Relaxed structures: R-3m Th3N4(0001) on Fd-3m Ge(111)

1 cell of Th3N4(0001) on 1 of Ge(111), with [11-20] along [10-1]; the film is strained by +3.3% and +3.3% in the plane and −3.5% along its normal. The learned potential PET-MAD placed the film on the substrate, for up to three pairs of terminations. DFT then relaxed up to 6 Å on each side of the interface, with the rest of the substrate held and the rest of the film rigid, and the same atoms of each slab alone.

The interface (14 Ge, 1 H, 8 N and 6 Th atoms), relaxed in r2SCAN+rVV10:
29
Lattice="4.0008 0 0 -2.0004 3.4648 0 0 0 53.76" pbc="T T F"
H 2.011 1.156 7.137
Ge 2.009 1.157 8.678
Ge 0.008 2.312 9.458
Ge 0.007 2.311 11.903
Ge 0.007 0.001 12.725
Ge 0 0 15.174
Ge 2 1.155 15.991
Ge 2 1.155 18.44
Ge 0 2.31 19.257
Ge 0 2.31 21.707
Ge 0 0 22.524
Ge 4 0 24.974
Ge 1.996 1.157 25.781
Ge 1.992 1.16 28.223
Ge -0.011 2.316 29.023
N -0.009 2.314 30.907
Th 1.999 1.155 31.711
N 3.984 0.009 33.172
Th -0.023 2.322 34.585
N 1.997 1.157 35.682
Th 3.997 0.003 37.488
N -0.003 2.312 37.996
N 3.996 0.003 39.883
Th -0.004 2.313 40.389
N 1.996 1.156 42.197
Th 1.983 3.454 43.32
N 0.005 2.313 44.468
Th 1.988 1.145 46.274
N 1.989 3.458 46.733

The strained slab of R-3m Th3N4(0001) alone (8 N and 6 Th atoms), relaxed in r2SCAN+rVV10:
14
Lattice="4.0008 0 0 -2.0004 3.4648 0 0 0 28.8" pbc="T T F"
N -0.036 2.322 6.73
Th 1.963 1.177 7.176
N 1.966 3.455 8.934
Th -0.04 2.307 10.047
N 1.965 1.165 11.178
Th 3.966 0.01 12.985
N -0.035 2.32 13.493
N 3.965 0.011 15.38
Th -0.036 2.321 15.886
N 1.965 1.164 17.694
Th 1.952 3.462 18.817
N -0.026 2.321 19.965
Th 1.957 1.153 21.771
N 3.958 0.001 22.23
